Relaxed structures: Pnma Fe3C(011) on Fm-3m Cu(100)

1 cell of Fe3C(011) on 6 of Cu(100), with [100] along [011]; the film is strained by −2.3% and −4.7% in the plane and +3.9% along its normal. The learned potential PET-MAD placed the film on the substrate, for up to three pairs of terminations. DFT then relaxed up to 6 Å on each side of the interface, with the rest of the substrate held and the rest of the film rigid, and the same atoms of each slab alone.

The interface (16 C, 42 Cu and 48 Fe atoms), relaxed in r2SCAN+rVV10:
106
Lattice="5.0479 0 0 0 7.5718 0 0 0 40.32" pbc="T T F"
Cu 0 2.523 6.701
Cu 2.524 2.523 6.701
Cu 0 5.047 6.701
Cu 2.524 5.047 6.701
Cu 0 7.57 6.701
Cu 2.524 7.57 6.701
Cu 1.261 1.261 8.419
Cu 3.785 1.261 8.419
Cu 1.261 3.784 8.419
Cu 3.785 3.784 8.419
Cu 1.261 6.308 8.419
Cu 3.785 6.308 8.419
Cu 0.001 0.001 10.197
Cu 2.525 0.001 10.197
Cu 0.001 2.525 10.197
Cu 2.525 2.525 10.197
Cu 0.001 5.049 10.197
Cu 2.525 5.049 10.197
Cu 1.262 1.262 11.95
Cu 3.786 1.262 11.95
Cu 1.262 3.786 11.95
Cu 3.786 3.786 11.95
Cu 1.262 6.31 11.95
Cu 3.786 6.31 11.95
Cu 0.02 0.019 13.721
Cu 2.548 0.016 13.718
Cu 0.005 2.55 13.73
Cu 2.543 2.557 13.724
Cu 2.522 5.016 13.721
Cu 5.032 5.017 13.717
Cu 1.342 1.346 15.448
Cu 1.278 6.261 15.4
Cu 3.802 6.289 15.428
Cu 3.848 1.325 15.496
Cu 1.183 3.776 15.596
Cu 3.735 3.784 15.621
Cu 0.2 0.047 17.031
Cu 2.614 7.504 17.109
Cu 2.328 5.095 17.285
Cu 4.889 5.224 17.343
Cu 2.52 2.44 17.384
Cu 0.046 2.517 17.508
Fe 4.126 0.205 19.032
Fe 3.555 3.962 19.031
Fe 1.575 0.903 19.214
C 3.257 1.931 19.329
Fe 1.043 4.519 19.416
C 4.461 5.648 19.427
Fe 4.953 2.341 20.227
Fe 2.722 6.154 20.169
Fe 0.362 6.741 20.714
Fe 2.355 2.897 20.769
Fe 3.405 0.738 21.375
Fe 4.325 4.556 21.376
C 0.701 3.223 21.832
C 1.982 6.992 21.843
Fe 1.018 1.162 22.066
Fe 1.679 4.954 22.065
Fe 4.2 2.55 22.829
Fe 3.539 6.343 22.828
C 4.492 0.485 23.144
C 3.249 4.272 23.125
Fe 1.732 3.012 23.525
Fe 0.962 6.795 23.533
Fe 2.807 0.917 24.124
Fe 4.934 4.702 24.119
Fe 0.279 1.371 24.763
Fe 2.416 5.157 24.763
Fe 3.494 3.138 25.293
Fe 4.249 6.924 25.293
C 1.978 1.929 25.635
C 0.718 5.715 25.635
Fe 0.97 3.571 25.969
Fe 1.725 7.357 25.969
Fe 3.494 1.214 26.752
Fe 4.249 5 26.752
C 4.502 2.856 27.086
C 3.241 6.642 27.086
Fe 0.97 1.646 27.429
Fe 1.725 5.432 27.429
Fe 2.803 3.413 27.959
Fe 4.94 7.199 27.959
Fe 2.416 0.057 28.631
Fe 0.279 3.843 28.631
Fe 4.249 1.824 29.161
Fe 3.494 5.61 29.161
C 0.718 0.614 29.504
C 1.978 4.4 29.504
Fe 1.725 2.256 29.838
Fe 0.97 6.042 29.838
Fe 3.494 3.685 30.621
Fe 4.249 7.471 30.621
C 3.241 1.541 30.955
C 4.502 5.327 30.955
Fe 1.725 0.331 31.297
Fe 0.97 4.117 31.297
Fe 4.94 2.098 31.827
Fe 2.803 5.884 31.827
Fe 2.416 2.528 32.5
Fe 0.279 6.314 32.5
Fe 3.494 0.509 33.029
Fe 4.249 4.295 33.029
C 0.718 3.085 33.372
C 1.978 6.871 33.372
Fe 0.97 0.942 33.706
Fe 1.725 4.727 33.706

The strained slab of Pnma Fe3C(011) alone (16 C and 48 Fe atoms), relaxed in r2SCAN+rVV10:
64
Lattice="5.0479 0 0 0 7.5718 0 0 0 28" pbc="T T F"
Fe 4.253 0.253 6.567
Fe 3.529 4.039 6.567
C 3.357 1.966 6.968
C 4.426 5.752 6.969
Fe 1.736 0.882 7.128
Fe 0.998 4.667 7.13
Fe 5.024 2.429 7.832
Fe 2.758 6.215 7.832
Fe 2.42 3.041 8.345
Fe 0.315 6.828 8.345
Fe 3.45 0.848 8.993
Fe 4.332 4.634 8.993
C 0.754 3.343 9.436
C 1.98 7.128 9.437
Fe 1.044 1.304 9.721
Fe 1.69 5.09 9.721
Fe 4.224 2.671 10.452
Fe 3.559 6.457 10.452
C 4.508 0.612 10.762
C 3.274 4.398 10.761
Fe 1.76 3.138 11.152
Fe 0.975 6.924 11.153
Fe 2.833 1.038 11.764
Fe 4.95 4.824 11.765
Fe 0.299 1.489 12.402
Fe 2.436 5.275 12.402
Fe 3.513 3.256 12.932
Fe 4.269 7.042 12.932
C 1.997 2.046 13.274
C 0.737 5.832 13.274
Fe 0.99 3.688 13.608
Fe 1.745 7.474 13.608
Fe 3.513 1.331 14.391
Fe 4.269 5.117 14.391
C 4.521 2.974 14.726
C 3.261 6.759 14.726
Fe 0.99 1.764 15.068
Fe 1.745 5.55 15.068
Fe 2.822 3.531 15.598
Fe 4.96 7.317 15.598
Fe 2.436 0.175 16.271
Fe 0.299 3.961 16.271
Fe 4.269 1.942 16.8
Fe 3.513 5.728 16.8
C 0.737 0.732 17.143
C 1.997 4.518 17.143
Fe 1.745 2.374 17.477
Fe 0.99 6.16 17.477
Fe 4.269 0.017 18.26
Fe 3.513 3.803 18.26
C 3.261 1.659 18.594
C 4.521 5.445 18.594
Fe 1.745 0.449 18.936
Fe 0.99 4.235 18.936
Fe 4.96 2.216 19.466
Fe 2.822 6.002 19.466
Fe 2.436 2.646 20.139
Fe 0.299 6.432 20.139
Fe 3.513 0.627 20.668
Fe 4.269 4.413 20.668
C 0.737 3.203 21.011
C 1.997 6.989 21.011
Fe 0.99 1.059 21.345
Fe 1.745 4.845 21.345
